Relaxed crystal structures

InHfF7 (Amm2), relaxed in r2SCAN:
{"group": "Amm2", "cell": {"a": 4.131, "b": 6.624, "c": 10.603}, "sites": [["In", "2b", 0.5, 0, 0.3077], ["Hf", "2b", 0.5, 0, 0.7009], ["F", "2b", 0.5, 0, 0.5091], ["F", "2a", 0, 0, 0.3086], ["F", "2a", 0, 0, 0.7008], ["F", "4e", 0.5, 0.201, 0.1476], ["F", "4e", 0.5, 0.1839, 0.8568]]}

KIn2F7 (Cmmm), relaxed in r2SCAN:
{"group": "Cmmm", "cell": {"a": 6.672, "b": 10.831, "c": 4.148}, "sites": [["K", "2a", 0, 0, 0], ["In", "4j", 0, 0.3063, 0.5], ["F", "2c", 0.5, 0, 0.5], ["F", "4i", 0, 0.2931, 0], ["F", "8q", 0.1889, 0.1427, 0.5]]}

KLuInF7 (Amm2), relaxed in r2SCAN:
{"group": "Amm2", "cell": {"a": 4.202, "b": 6.782, "c": 10.892}, "sites": [["K", "2a", 0, 0, 0], ["In", "2b", 0.5, 0, 0.3047], ["Lu", "2b", 0.5, 0, 0.6931], ["F", "2b", 0.5, 0, 0.497], ["F", "2a", 0, 0, 0.2927], ["F", "2a", 0, 0, 0.7128], ["F", "4e", 0.5, 0.1859, 0.1428], ["F", "4e", 0.5, 0.1928, 0.8569]]}

CsInF4 (P4/mmm), relaxed in r2SCAN:
{"group": "P4/mmm", "cell": {"a": 4.179, "c": 6.769}, "sites": [["Cs", "1d", 0.5, 0.5, 0.5], ["In", "1a", 0, 0, 0], ["F", "2f", 0, 0.5, 0], ["F", "2g", 0, 0, 0.2991]]}

CsLuInF7 (P4mm), relaxed in r2SCAN:
{"group": "P4mm", "cell": {"a": 4.218, "c": 11.057}, "sites": [["Cs", "1b", 0.5, 0.5, 0.4955], ["In", "1a", 0, 0, 0.2001], ["Lu", "1a", 0, 0, 0.8189], ["F", "1a", 0, 0, 0.0151], ["F", "1a", 0, 0, 0.3829], ["F", "1a", 0, 0, 0.6316], ["F", "2c", 0.5, 0, 0.2045], ["F", "2c", 0.5, 0, 0.8185]]}
